Relaxed crystal structures

Sc3Al2C2O2N (R-3m), relaxed in r2SCAN:
{"group": "R-3m", "cell": {"a": 3.248, "c": 37.944}, "sites": [["Sc", "3a", 0, 0, 0], ["Sc", "6c", 0, 0, 0.2005], ["Al", "6c", 0, 0, 0.4085], ["C", "6c", 0, 0, 0.0941], ["N", "3b", 0, 0, 0.5], ["O", "6c", 0, 0, 0.3599]]}

Sc2HfAl2C3O2 (R3m), relaxed in r2SCAN:
{"group": "R3m", "cell": {"a": 3.277, "c": 38.17}, "sites": [["Sc", "3a", 0, 0, 0], ["Sc", "3a", 0, 0, 0.7972], ["Hf", "3a", 0, 0, 0.1992], ["Al", "3a", 0, 0, 0.4071], ["Al", "3a", 0, 0, 0.5922], ["C", "3a", 0, 0, 0.092], ["C", "3a", 0, 0, 0.5011], ["C", "3a", 0, 0, 0.9067], ["O", "3a", 0, 0, 0.3588], ["O", "3a", 0, 0, 0.64]]}

Sc2Al2SiC3O2 (P3m1), relaxed in r2SCAN:
{"group": "P3m1", "cell": {"a": 3.236, "c": 12.536}, "sites": [["Sc", "1a", 0, 0, 0], ["O", "1c", "2/3", "1/3", 0.075], ["Al", "1c", "2/3", "1/3", 0.2266], ["C", "1a", 0, 0, 0.2672], ["Si", "1a", 0, 0, 0.4095], ["C", "1b", "1/3", "2/3", 0.4737], ["Sc", "1c", "2/3", "1/3", 0.5942], ["C", "1a", 0, 0, 0.7067], ["Al", "1b", "1/3", "2/3", 0.7688], ["O", "1b", "1/3", "2/3", 0.9132]]}

Sc2ZrAl2C3O2 (R3m), relaxed in r2SCAN:
{"group": "R3m", "cell": {"a": 3.292, "c": 38.22}, "sites": [["Sc", "3a", 0, 0, 0], ["Sc", "3a", 0, 0, 0.7967], ["Zr", "3a", 0, 0, 0.1992], ["Al", "3a", 0, 0, 0.4068], ["Al", "3a", 0, 0, 0.5926], ["C", "3a", 0, 0, 0.0917], ["C", "3a", 0, 0, 0.5005], ["C", "3a", 0, 0, 0.9074], ["O", "3a", 0, 0, 0.3587], ["O", "3a", 0, 0, 0.6404]]}

ScAl2BC2O2 (P-3m1), relaxed in r2SCAN:
{"group": "P-3m1", "cell": {"a": 3.324, "c": 9.501}, "sites": [["Sc", "1a", 0, 0, 0], ["B", "1b", 0, 0, 0.5], ["C", "2c", 0, 0, 0.3492], ["Al", "2d", "1/3", "2/3", 0.297], ["O", "2d", "1/3", "2/3", 0.1026]]}

Sc3Al2C2PO2 (R-3m), relaxed in r2SCAN:
{"group": "R-3m", "cell": {"a": 3.35, "c": 39.676}, "sites": [["Sc", "3a", 0, 0, 0], ["Sc", "6c", 0, 0, 0.2094], ["Al", "6c", 0, 0, 0.4035], ["C", "6c", 0, 0, 0.0877], ["P", "3b", 0, 0, 0.5], ["O", "6c", 0, 0, 0.3575]]}

ScAl2N3 (Cmc21), relaxed in r2SCAN:
{"group": "Cmc2_1", "cell": {"a": 9.826, "b": 5.645, "c": 4.979}, "sites": [["Sc", "4a", 0, 0.1784, 0.5], ["Al", "8b", 0.1714, 0.3356, 0.0188], ["N", "8b", 0.1817, 0.3491, 0.3972], ["N", "4a", 0, 0.1924, 0.9362]]}
